TiIr5P (P4/mmm)

This crystal was derived from TiPt5P (P4/mmm; itself a constructed crystal) by replacing Pt by Ir.

Method
Our DFT code relaxed the cell in r2SCAN, with our DFT code's soft PAW datasets, plane waves to 500 eV, Gaussian smearing of 0.1 eV. A copy was also relaxed with the hybrid HSE06 (our DFT code) and PBEsol (our DFT code).

Computing times, on virtual CPUs of a shared AMD EPYC server
Method | k-points | One run
r2SCAN (our DFT code) | 10×10×6 | 58 s on 1 CPU
r2SCAN (VASP) | 10×10×6 | not given
PBEsol (our DFT code) | 10×10×6 | 26 s on 1 CPU
TPSS (VASP) | 10×10×6 | not given
mBEEF (VASP) | 10×10×6 | not given
HSE06 (our DFT code) | 8×8×5 | 48 s on 4 CPUs
HISS (our DFT code) | 8×8×5 | 58 s on 4 CPUs
PBEsol+DMFT (w2dynamics) | 10×10×6 | not given
One run is the wall time to compute the 7-atom cell from scratch, at fixed geometry with those k-points, plus any analysis of its bands, orbitals and charges, which differs between methods. DMFT's k-points and times are for primitive cells, which can have fewer atoms, and one run covers its bands and all the iterations of its loop.

The formation energy's elemental references include orthorhombic P. HSE06 tends to make a metal's bands too wide and its moments too large, so a GGA is often nearer to measurement. The density of states is a broadened average over interpolated bands, and can be 20% or more from the value at the Fermi level itself.

Structure
The crystal is tetragonal (P4/mmm). Its primitive cell in POSCAR format:
TiIr5P
1.0
2.7588 0 2.7588
2.7588 0 -2.7588
0 6.5904 0
P Ti Ir
1 1 5
Direct
0.5 0.5 0.5
0 0 0
0.5 0.5 0
0 0.5 0.2877
0 0.5 0.7123
0.5 0 0.2877
0.5 0 0.7123

Properties
Property | Method and value
Formation energy (eV/atom) | r2SCAN gives −0.635, HSE06 gives −0.743, PBEsol gives −0.584
Volume per atom (Å³) | r2SCAN gives 14.33, HSE06 gives 14.14, PBEsol gives 14.16
Bulk modulus (GPa) | HSE06 gives 323, PBEsol gives 312
Density of states at E_F (states/eV per atom) | r2SCAN gives 0.45, HSE06 gives 0.34, PBEsol gives 0.51
Shear modulus (GPa) | HSE06 gives 174, PBEsol gives 163
Debye temperature from elasticity (K) | HSE06 gives 433, PBEsol gives 419

It has no band gap in r2SCAN, and the states at the Fermi level are mainly Ir d. It has none in HSE06 or HISS either. Dynamical mean-field theory (PBEsol+DMFT in w2dynamics; U = 3.7 eV and J = 0.57 eV on Ti d; a static U of 2 eV on P p) describes the paramagnet at 600 K. Such results depend on U and J, and some true Mott insulators stay metals. The paramagnet is a Fermi liquid. It has a mass enhancement of 1.0 and no large unscreened d moment.

Stability
At 0 K, r2SCAN finds no imaginary vibration at the zone centre.